Relaxed surfaces of Sc3ZnC (Pm-3m)

Miller indices refer to the conventional cell with roughly a = 4.5 Å. A slab's termination, or an adsorbate's site, needn't be the most stable one. Unless it was free, the lattice is the bulk crystal's, which may come from another functional.

A (100) slab (3 C, 9 Sc and 3 Zn atoms, net moment 0.7 μB), relaxed in r2SCAN with the first 5 atoms held:
15
Lattice="4.4931 0 0 0 4.4931 0 0 0 26.1327" pbc="T T F"
Zn 0 0 11.943
Sc 2.247 2.247 11.943
Sc 2.247 0 14.19
Sc 0 2.247 14.19
C 2.247 2.247 14.19
Sc 2.247 2.247 7.554
Zn 0 0 7.858
Sc 2.247 0 9.744
Sc 0 2.247 9.744
C 2.247 2.247 9.66
Sc 2.247 2.247 16.421
Zn 0 0 16.493
Sc 2.247 0 18.55
Sc 0 2.247 18.55
C 2.247 2.247 18.611

A (110) slab (4 C, 12 Sc and 4 Zn atoms, net moment 0.6 μB), relaxed in r2SCAN:
20
Lattice="4.4931 0 0 0 6.3542 0 0 0 27.6084" pbc="T T F"
Sc 2.247 1.85 7.973
C 2.247 0.07 9.084
Sc 0 6.283 9.147
Zn 0 2.821 9.398
Sc 2.247 4.482 10.33
Sc 2.247 1.358 10.941
C 2.247 3.249 12.233
Sc 0 3.256 12.241
Zn 0 0.115 12.261
Sc 2.247 5.079 13.545
Sc 2.247 1.902 14.063
Zn 0 3.292 15.347
Sc 0 0.079 15.368
C 2.247 0.072 15.375
Sc 2.247 4.535 16.667
Sc 2.247 1.305 17.278
Zn 0 5.998 18.211
Sc 0 3.106 18.461
C 2.247 3.247 18.524
Sc 2.247 5.027 19.635

A (310) slab (16 C, 48 Sc and 16 Zn atoms, net moment 7.4 μB), relaxed in r2SCAN with the first 26 atoms held:
80
Lattice="8.9862 0 0 0 14.2084 0 0 0 26.2667" pbc="T T F"
Sc 0 0 11.713
C 2.247 0 11.713
Sc 4.493 0 11.713
C 6.74 0 11.713
Zn 0 7.104 11.713
Zn 4.493 7.104 11.713
Sc 2.247 4.973 12.423
Sc 6.74 4.973 12.423
Sc 2.247 12.077 12.423
Sc 6.74 12.077 12.423
Zn 0 2.842 13.133
Zn 4.493 2.842 13.133
Sc 0 9.946 13.133
C 2.247 9.946 13.133
Sc 4.493 9.946 13.133
C 6.74 9.946 13.133
Sc 2.247 0.71 13.844
Sc 6.74 0.71 13.844
Sc 2.247 7.815 13.844
Sc 6.74 7.815 13.844
Sc 0 5.683 14.554
C 2.247 5.683 14.554
Sc 4.493 5.683 14.554
C 6.74 5.683 14.554
Zn 0 12.788 14.554
Zn 4.493 12.788 14.554
Zn 0.066 5.007 7.796
Sc 0.066 12.451 7.992
Sc 2.848 10.503 8.113
Sc 2.325 3.265 8.33
Sc 6.705 3.296 8.337
Sc 6.368 10.622 8.306
C 2.376 8.512 8.841
C 6.845 8.621 8.914
Sc 0.146 9.174 8.85
Sc 4.585 8.191 9.032
Zn 0.02 1.37 9.173
Zn 4.513 1.646 9.326
C 1.316 11.334 9.293
Sc 7.145 6.471 9.548
Sc 1.964 6.471 9.577
Sc 2.384 13.494 9.613
Sc 6.589 13.665 9.603
C 2.269 4.265 10.189
C 6.757 4.272 10.208
Sc 4.512 4.467 10.329
Sc 0.017 4.074 10.404
Zn 4.589 11.399 10.413
Zn 8.744 11.467 10.586
Sc 2.281 9.353 10.923
Sc 6.775 9.194 11.032
Sc 2.322 2.154 11.116
Sc 6.675 2.17 11.136
Sc 2.181 3.514 15.13
Sc 6.815 3.529 15.151
Sc 2.282 10.697 15.234
Sc 6.774 10.538 15.344
Zn 4.251 8.425 15.681
Sc 0.019 1.216 15.938
Sc 4.51 1.61 15.863
Zn 0.096 8.493 15.854
C 2.264 1.411 16.059
C 6.762 1.419 16.077
Sc 2.096 6.227 16.664
Sc 6.877 6.397 16.654
Sc 2.652 13.421 16.719
Sc 6.457 13.421 16.689
Zn 0.02 4.038 16.941
C 5.809 8.558 16.974
Zn 4.514 4.314 17.094
Sc 0.092 11.701 17.234
Sc 4.639 10.718 17.417
C 2.352 11.271 17.353
C 6.87 11.38 17.425
Sc 2.212 2.388 17.93
Sc 6.818 2.418 17.937
Sc 1.875 9.269 17.961
Sc 7.341 9.389 18.153
Sc 4.56 7.44 18.275
Zn 4.559 0.677 18.471

A (210) slab (6 C, 18 Sc and 6 Zn atoms, net moment 2.6 μB), relaxed in r2SCAN with the first 10 atoms held:
30
Lattice="4.4931 0 0 0 10.0469 0 0 0 25.9515" pbc="T T F"
Sc 2.247 3.014 11.469
Zn 0 8.037 11.469
Sc 0 1.005 12.473
C 2.247 1.005 12.473
Sc 2.247 6.028 12.473
Zn 0 4.019 13.478
Sc 2.247 9.042 13.478
Sc 2.247 2.009 14.483
Sc 0 7.033 14.483
C 2.247 7.033 14.483
Sc 2.247 1.012 7.682
Zn 0 6 7.983
Sc 2.247 4.051 8.549
C 2.247 9.168 8.469
Sc 0 9.063 8.576
Zn 0 2.019 9.364
Sc 2.247 7.086 9.46
C 2.247 5.02 10.418
Sc 2.247 10.002 10.525
Sc 0 5.015 10.588
Sc 2.247 4.956 15.298
Zn 0 0.058 15.544
Sc 0 3.059 16.446
C 2.247 3.057 16.622
Sc 2.247 7.798 16.629
Zn 0 5.901 17.134
Sc 2.247 0.888 17.405
Sc 2.247 4.502 18.21
C 2.247 9.058 18.376
Sc 0 8.836 18.476
